Relaxed structures from a DFT study of a free-standing (-111) film of 5 cation layers cut from monoclinic (P21/c) ZrO2; with 1 HCl taken up on each face per 44 Å² cell

They can include metastable forms, forms that only their symmetry keeps from distorting, and reference structures, such as a clean host or a free molecule. Many lattices were held, and may come from another functional. Learned potentials proposed many of the starting structures, and made any amorphous part.

A film (2 Cl, 2 H, 40 O and 20 Zr atoms), relaxed in r2SCAN+rVV10:
64
Lattice="6.7597 0 0 3.2553 6.5656 0 0 0 30.9" pbc="T T F"
H 8.174 4.909 7.04
Cl 5.662 6.071 6.992
O 8.473 4.38 7.789
O 5.53 3.439 8.438
O 0.067 0.074 8.618
O 3.344 2.298 8.728
Zr 3.648 4.461 8.788
Zr 5.372 1.48 9.144
Zr 2.054 0.81 9.225
Zr 7.056 4.444 9.43
O 7.311 6.484 9.475
O 7.386 2.273 9.826
O 5.115 5.355 10.051
O 2.379 4.434 10.341
O 5.172 1.947 11.073
O 2.355 1.112 11.413
O 6.915 4.247 11.605
Zr 7.157 2.041 11.955
O 3.417 6.553 12.039
Zr 5.399 5.652 12.207
Zr 8.89 4.996 12.341
O 4.088 4.099 12.555
Zr 3.86 2.053 12.652
O 7.373 6.409 12.95
O 1.89 2.976 13.157
O 5.836 2.141 13.542
O 5.175 6.134 14.202
O 9.124 5.286 14.575
O 3.639 1.845 14.794
Zr 7.142 6.199 15.111
O 6.927 4.158 15.205
Zr 2.134 3.272 15.37
Zr 5.626 2.593 15.531
O 7.593 1.708 15.696
Zr 3.87 6.233 15.79
O 4.12 4.02 16.107
O 5.394 0.58 16.326
O 5.838 6.297 16.699
O 1.923 3.725 17.359
O 5.87 2.891 17.745
O 3.641 6.022 17.952
Zr 3.9 3.814 18.248
O 3.671 1.768 18.346
Zr 5.628 0.871 18.561
Zr 2.36 0.214 18.694
Zr 7.362 3.826 18.947
O 7.597 5.88 18.863
O 0.844 1.619 19.296
O 5.404 4.755 19.488
O 2.588 3.92 19.827
O 5.38 1.435 20.56
O 2.645 0.513 20.85
O 7.133 3.594 21.076
O 3.704 5.949 21.425
Zr 7.464 1.423 21.471
Zr 5.708 5.059 21.676
Zr 2.388 4.389 21.756
Zr 4.111 1.409 22.113
O 4.417 3.571 22.174
O 7.692 5.793 22.283
O 2.23 2.43 22.463
O 6.046 1.486 23.112
H 6.344 0.955 23.859
Cl 5.352 6.366 23.908

A film (2 Cl, 2 H, 40 O and 20 Zr atoms), relaxed in r2SCAN+rVV10:
64
Lattice="6.7597 0 0 3.2553 6.5656 0 0 0 31.7" pbc="T T F"
Cl 4.19 4.989 7.017
H 8.277 4.506 7.64
O 8.419 4.327 8.573
O 5.606 3.503 9.184
O 0.213 0.276 9.303
Zr 3.686 4.521 9.373
O 3.366 2.453 9.586
O 3.966 0.016 9.726
Zr 5.401 1.569 9.832
Zr 2.052 0.94 10.059
Zr 7.085 4.55 10.188
O 7.404 2.391 10.657
O 5.157 5.461 10.748
O 9.071 4.755 11.029
O 5.167 1.821 11.8
O 2.374 1.132 12.152
O 6.899 4.305 12.371
Zr 7.14 2.081 12.716
O 0.195 0.046 12.899
Zr 8.893 5.032 13.046
Zr 5.389 5.677 12.961
O 4.07 4.108 13.163
Zr 3.869 2.079 13.401
O 7.381 6.443 13.713
O 1.901 3.007 13.887
O 5.807 2.27 14.276
O 5.197 6.054 14.97
O 9.136 5.282 15.34
O 3.642 1.851 15.536
Zr 7.156 6.194 15.861
O 6.946 4.161 16.022
Zr 2.14 3.279 16.124
Zr 5.632 2.592 16.294
O 7.592 1.695 16.375
Zr 3.882 6.227 16.551
O 4.131 4.011 16.876
O 5.404 0.585 17.084
O 5.845 6.336 17.454
O 1.941 3.666 18.128
O 5.886 2.871 18.509
O 3.651 6.005 18.707
Zr 3.91 3.791 19.012
O 3.693 1.751 19.141
Zr 5.64 0.853 19.327
Zr 2.374 0.192 19.458
O 7.61 5.853 19.603
Zr 7.377 3.804 19.715
O 0.859 1.594 20.065
O 5.417 4.736 20.253
O 2.6 3.914 20.595
O 5.4 1.397 21.332
O 2.662 0.485 21.62
O 7.147 3.569 21.841
Zr 0.719 1.396 22.237
O 3.723 5.922 22.207
Zr 5.722 5.033 22.449
Zr 2.404 4.361 22.528
Zr 4.127 1.379 22.883
O 4.433 3.54 22.938
O 7.71 5.765 23.054
O 2.244 2.402 23.232
O 6.064 1.462 23.882
H 6.365 0.934 24.631
Cl 5.379 6.336 24.683

A film (2 Cl, 2 H, 40 O and 20 Zr atoms), relaxed in r2SCAN+rVV10:
64
Lattice="6.7597 0 0 3.2553 6.5656 0 0 0 31.4" pbc="T T F"
H 8.182 4.918 7.03
Cl 5.67 6.079 6.98
O 8.481 4.389 7.779
O 5.538 3.449 8.43
O 0.075 0.084 8.607
O 3.353 2.306 8.712
Zr 3.658 4.471 8.777
Zr 5.38 1.489 9.135
Zr 2.061 0.822 9.212
Zr 7.066 4.453 9.42
O 7.319 6.494 9.465
O 7.394 2.282 9.815
O 5.124 5.367 10.038
O 2.388 4.441 10.329
O 5.179 1.957 11.065
O 2.363 1.125 11.402
O 6.924 4.256 11.593
Zr 7.163 2.05 11.948
O 3.423 6.562 12.022
Zr 5.407 5.663 12.186
Zr 8.899 5.003 12.328
O 4.096 4.109 12.54
Zr 3.87 2.065 12.646
O 7.382 6.42 12.933
O 1.898 2.984 13.152
O 5.845 2.153 13.54
O 5.181 6.149 14.179
O 9.131 5.292 14.56
O 3.645 1.857 14.785
Zr 7.152 6.211 15.087
O 6.937 4.169 15.195
Zr 2.142 3.279 15.366
Zr 5.629 2.62 15.537
O 7.601 1.721 15.709
Zr 3.882 6.234 15.768
O 4.112 4.031 16.106
O 5.402 0.59 16.302
O 5.843 6.302 16.664
O 1.926 3.733 17.372
O 5.868 2.915 17.748
O 3.651 6.027 17.938
O 3.658 1.781 18.315
Zr 3.866 3.822 18.288
Zr 5.636 0.887 18.498
Zr 2.366 0.231 18.651
O 7.583 5.895 18.822
Zr 7.42 3.842 18.976
O 0.831 1.626 19.263
O 5.415 4.749 19.487
O 2.598 3.97 19.904
O 5.376 1.372 20.497
O 2.561 0.494 20.788
O 7.145 3.571 21.125
Zr 7.407 1.402 21.427
Zr 5.626 5.004 21.551
O 3.7 5.929 21.648
Zr 4.081 1.389 22.033
O 4.38 3.487 22.085
Zr 2.322 4.342 22.051
O 7.371 5.814 22.388
O 2.179 2.274 22.528
O 5.964 1.365 23.069
H 6.109 0.606 23.669
Cl 2.748 4.927 24.42
